Relaxed structures: Pm-3m RuAl(110) on R-3m KPrTe2(10-14)

11 cells of RuAl(110) on 3 of KPrTe2(10-14), with [1-13] along [20-2-1]; the film is strained by −0.7% and −1.6% in the plane and +1.0% along its normal. The learned potential PET-MAD placed the film on the substrate, for up to three pairs of terminations. DFT then relaxed up to 6 Å on each side of the interface, with the rest of the substrate held and the rest of the film rigid, and the same atoms of each slab alone.

The interface (66 Al, 21 K, 21 Pr, 66 Ru and 42 Te atoms), relaxed in r2SCAN+rVV10:
216
Lattice="0 9.7197 0 -13.8784 0 0 0 0 48" pbc="T T F"
Te -11.56 8.751 7.205
Te -6.934 8.751 7.205
Te -2.307 8.751 7.205
K -13.873 6.1 7.366
K -9.247 6.1 7.366
K -4.62 6.1 7.366
Te -11.564 3.392 7.523
Te -6.938 3.392 7.523
Te -2.312 3.392 7.523
Pr -13.875 1.121 7.603
Pr -9.249 1.121 7.603
Pr -4.623 1.121 7.603
Te -9.253 1.257 10.729
Te -4.627 1.257 10.729
Te -0.001 1.257 10.729
K -11.565 8.35 10.744
K -6.939 8.35 10.744
K -2.313 8.35 10.744
Pr -11.565 3.522 10.756
Pr -6.939 3.522 10.756
Pr -2.313 3.522 10.756
Te -9.257 5.741 10.888
Te -4.63 5.741 10.888
Te -0.004 5.741 10.888
Te -11.565 3.548 14.01
Te -6.939 3.548 14.01
Te -2.313 3.548 14.01
K -9.252 0.912 14.145
K -4.626 0.912 14.145
K 0 0.912 14.145
Pr -9.252 5.772 14.145
Pr -4.626 5.772 14.145
Pr 0 5.772 14.145
Te -11.565 7.997 14.28
Te -6.939 7.997 14.28
Te -2.313 7.997 14.28
Te -9.252 5.75 17.357
Te -4.626 5.75 17.357
Te 0 5.75 17.357
K -11.565 3.114 17.492
K -6.939 3.114 17.492
K -2.313 3.114 17.492
Pr -11.565 7.974 17.492
Pr -6.939 7.974 17.492
Pr -2.313 7.974 17.492
Te -9.252 0.479 17.627
Te -4.626 0.479 17.627
Te 0 0.479 17.627
Te -11.565 7.951 20.704
Te -6.939 7.951 20.704
Te -2.313 7.951 20.704
Pr -9.252 0.456 20.839
Pr -4.626 0.456 20.839
Pr 0 0.456 20.839
K -9.252 5.316 20.839
K -4.626 5.316 20.839
K 0 5.316 20.839
Te -11.565 2.681 20.974
Te -6.939 2.681 20.974
Te -2.313 2.681 20.974
Te -13.871 0.445 23.981
Te -4.63 0.449 23.989
Te -9.245 0.457 23.996
K -11.549 7.5 24.133
Pr -11.551 2.667 24.156
Pr -6.93 2.718 24.217
Pr -2.318 2.692 24.199
K -6.932 7.497 24.191
K -2.287 7.494 24.187
Te -13.852 4.857 24.287
Te -9.269 4.869 24.405
Te -4.604 4.897 24.385
K -4.433 0.025 27.223
K -13.824 9.691 27.205
K -9.181 9.718 27.231
Te -6.97 2.632 27.473
Te -2.311 2.557 27.452
Pr -13.729 4.781 27.532
Te -11.411 7.156 27.565
Te -11.623 2.416 27.706
Pr -9.173 4.934 27.741
Pr -4.529 4.893 27.733
Te -6.694 7.342 27.746
Te -1.959 7.133 27.857
Ru -3 1.694 30.096
Ru -7.976 2.452 30.073
Ru -12.961 3.294 30.084
Ru -0.52 6.093 30.123
Ru -10.519 7.72 30.12
Ru -11.799 0.756 30.157
Ru -5.516 6.89 30.162
Ru -1.67 8.626 30.188
Ru -6.72 9.443 30.175
Al -0.481 1.131 30.311
Al -5.522 1.944 30.258
Al -10.429 2.895 30.31
Al -1.573 3.807 30.262
Al -11.863 5.562 30.259
Al -3.071 6.425 30.346
Al -8.055 7.31 30.31
Al -13.003 8.253 30.299
Al -9.266 0.235 30.356
Ru -4.168 4.12 30.354
Al -6.726 4.658 30.35
Ru -9.288 5.122 30.371
Al -4.167 9.117 30.358
Al -2.324 0.278 32.301
Al -7.369 1.119 32.281
Al -12.401 2.015 32.312
Ru -11.153 4.237 32.348
Al -13.669 4.68 32.262
Ru -12.438 6.879 32.348
Al -1.072 7.344 32.331
Al -6.11 8.214 32.323
Al -11.158 9.093 32.295
Ru -4.849 0.704 32.371
Ru -9.882 1.576 32.372
Ru -1.032 2.483 32.35
Al -3.544 2.864 32.424
Ru -6.091 3.325 32.367
Al -8.596 3.739 32.388
Ru -2.313 5.109 32.358
Al -4.858 5.574 32.374
Ru -7.371 5.995 32.381
Al -9.925 6.482 32.407
Ru -3.593 7.769 32.39
Ru -8.636 8.639 32.382
Ru -13.68 9.542 32.363
Ru -13.039 3.356 34.448
Ru -0.435 5.992 34.449
Al -9.26 0.255 34.479
Ru -11.783 0.697 34.465
Al -0.417 1.144 34.469
Ru -2.934 1.559 34.483
Al -5.461 2.019 34.486
Ru -7.981 2.442 34.472
Al -10.515 2.906 34.473
Al -1.688 3.784 34.478
Ru -4.212 4.232 34.48
Al -6.737 4.664 34.481
Ru -9.263 5.108 34.477
Al -11.785 5.562 34.47
Al -2.959 6.436 34.48
Ru -5.493 6.889 34.475
Al -8.015 7.322 34.487
Ru -10.542 7.785 34.478
Al -13.057 8.207 34.467
Ru -1.692 8.653 34.467
Al -4.221 9.092 34.481
Ru -6.739 9.533 34.467
Al -2.321 0.254 36.592
Ru -4.844 0.696 36.608
Al -7.368 1.138 36.592
Ru -9.891 1.58 36.608
Al -12.415 2.022 36.592
Ru -1.059 2.464 36.608
Al -3.583 2.905 36.592
Ru -6.106 3.347 36.608
Al -8.63 3.789 36.592
Ru -11.152 4.231 36.608
Al -13.677 4.672 36.592
Ru -2.321 5.114 36.608
Al -4.845 5.556 36.592
Ru -7.367 5.998 36.608
Al -9.892 6.439 36.592
Ru -12.414 6.882 36.608
Al -1.06 7.323 36.592
Ru -3.582 7.765 36.608
Al -6.106 8.207 36.592
Ru -8.629 8.649 36.608
Al -11.153 9.09 36.592
Ru -13.676 9.533 36.608
Al -9.261 0.253 38.725
Ru -11.785 0.695 38.697
Al -0.429 1.137 38.725
Ru -2.953 1.578 38.697
Al -5.476 2.021 38.725
Ru -8 2.462 38.697
Al -10.523 2.904 38.725
Ru -13.046 3.346 38.697
Al -1.691 3.788 38.725
Ru -4.215 4.229 38.697
Al -6.738 4.671 38.725
Ru -9.261 5.113 38.697
Al -11.784 5.555 38.725
Ru -0.43 5.996 38.697
Al -2.953 6.439 38.725
Ru -5.476 6.88 38.697
Al -7.999 7.322 38.725
Ru -10.523 7.764 38.697
Al -13.046 8.206 38.725
Ru -1.691 8.647 38.697
Al -4.214 9.09 38.725
Ru -6.738 9.531 38.697
Al -2.325 0.253 40.791
Ru -4.847 0.694 40.821
Al -7.371 1.136 40.791
Ru -9.894 1.578 40.821
Al -12.418 2.02 40.791
Ru -1.062 2.461 40.821
Al -3.587 2.904 40.791
Ru -6.109 3.345 40.821
Al -8.633 3.787 40.791
Ru -11.156 4.229 40.821
Al -13.68 4.671 40.791
Ru -2.324 5.112 40.821
Al -4.848 5.554 40.791
Ru -7.371 5.996 40.821
Al -9.895 6.438 40.791
Ru -12.417 6.88 40.821
Al -1.063 7.322 40.791
Ru -3.586 7.763 40.821
Al -6.11 8.205 40.791
Ru -8.632 8.647 40.821
Al -11.157 9.089 40.791
Ru -13.679 9.53 40.821

The strained slab of Pm-3m RuAl(110) alone (66 Al and 66 Ru atoms), relaxed in r2SCAN+rVV10:
132
Lattice="0 9.7197 0 -13.8784 0 0 0 0 24" pbc="T T F"
Al -9.259 0.378 6.725
Ru -11.783 0.818 6.699
Al -0.427 1.261 6.724
Ru -2.951 1.702 6.699
Al -5.475 2.144 6.724
Ru -7.998 2.587 6.7
Al -10.523 3.028 6.725
Ru -13.045 3.471 6.699
Al -1.691 3.911 6.725
Ru -4.213 4.354 6.699
Al -6.736 4.795 6.725
Ru -9.26 5.236 6.699
Al -11.782 5.679 6.725
Ru -0.428 6.12 6.699
Al -2.951 6.563 6.724
Ru -5.475 7.004 6.7
Al -7.999 7.446 6.724
Ru -10.522 7.889 6.699
Al -13.046 8.329 6.725
Ru -1.69 8.772 6.7
Al -4.213 9.213 6.725
Ru -6.736 9.655 6.699
Al -2.321 0.377 8.817
Ru -4.844 0.819 8.825
Al -7.367 1.261 8.817
Ru -9.891 1.703 8.825
Al -12.414 2.144 8.816
Ru -1.059 2.586 8.825
Al -3.582 3.028 8.816
Ru -6.106 3.47 8.825
Al -8.629 3.912 8.817
Ru -11.153 4.354 8.825
Al -13.676 4.795 8.817
Ru -2.321 5.237 8.825
Al -4.844 5.679 8.817
Ru -7.367 6.121 8.825
Al -9.891 6.562 8.816
Ru -12.414 7.004 8.825
Al -1.059 7.446 8.817
Ru -3.582 7.888 8.825
Al -6.106 8.33 8.817
Ru -8.629 8.771 8.825
Al -11.152 9.213 8.817
Ru -13.676 9.655 8.825
Al -9.26 0.377 10.934
Ru -11.783 0.819 10.932
Al -0.428 1.261 10.933
Ru -2.952 1.703 10.932
Al -5.475 2.144 10.933
Ru -7.998 2.586 10.932
Al -10.522 3.028 10.934
Ru -13.045 3.47 10.932
Al -1.69 3.912 10.933
Ru -4.213 4.354 10.932
Al -6.737 4.795 10.933
Ru -9.26 5.237 10.932
Al -11.783 5.679 10.934
Ru -0.428 6.121 10.932
Al -2.951 6.562 10.933
Ru -5.475 7.004 10.932
Al -7.998 7.446 10.934
Ru -10.521 7.888 10.932
Al -13.045 8.33 10.933
Ru -1.69 8.771 10.932
Al -4.213 9.213 10.933
Ru -6.737 9.655 10.932
Al -2.321 0.377 13.05
Ru -4.844 0.819 13.066
Al -7.368 1.261 13.05
Ru -9.89 1.703 13.066
Al -12.415 2.144 13.05
Ru -1.058 2.587 13.066
Al -3.583 3.028 13.05
Ru -6.105 3.47 13.066
Al -8.63 3.912 13.05
Ru -11.152 4.354 13.066
Al -13.676 4.795 13.05
Ru -2.32 5.237 13.066
Al -4.844 5.679 13.05
Ru -7.367 6.121 13.066
Al -9.891 6.562 13.05
Ru -12.414 7.005 13.066
Al -1.059 7.446 13.05
Ru -3.582 7.888 13.066
Al -6.106 8.33 13.05
Ru -8.629 8.772 13.066
Al -11.153 9.213 13.05
Ru -13.675 9.655 13.066
Al -9.261 0.376 15.183
Ru -11.784 0.818 15.155
Al -0.429 1.26 15.183
Ru -2.953 1.701 15.155
Al -5.476 2.144 15.183
Ru -7.999 2.585 15.155
Al -10.522 3.027 15.183
Ru -13.046 3.468 15.155
Al -1.691 3.911 15.183
Ru -4.214 4.352 15.155
Al -6.737 4.794 15.183
Ru -9.261 5.236 15.155
Al -11.784 5.678 15.183
Ru -0.429 6.119 15.155
Al -2.952 6.562 15.183
Ru -5.476 7.003 15.155
Al -7.999 7.445 15.183
Ru -10.523 7.886 15.155
Al -13.046 8.329 15.183
Ru -1.691 8.77 15.155
Al -4.214 9.213 15.183
Ru -6.738 9.654 15.155
Al -2.324 0.376 17.249
Al -7.371 1.259 17.249
Al -12.418 2.143 17.249
Al -3.586 3.026 17.249
Al -8.633 3.91 17.249
Al -13.68 4.794 17.249
Al -4.848 5.677 17.249
Al -9.894 6.561 17.249
Al -1.063 7.445 17.249
Al -6.109 8.328 17.249
Al -11.156 9.212 17.249
Ru -4.847 0.817 17.279
Ru -9.894 1.701 17.279
Ru -1.062 2.584 17.279
Ru -6.109 3.468 17.279
Ru -11.155 4.351 17.279
Ru -2.324 5.235 17.279
Ru -7.37 6.119 17.279
Ru -12.417 7.002 17.279
Ru -3.585 7.886 17.279
Ru -8.632 8.77 17.279
Ru -13.679 9.653 17.279
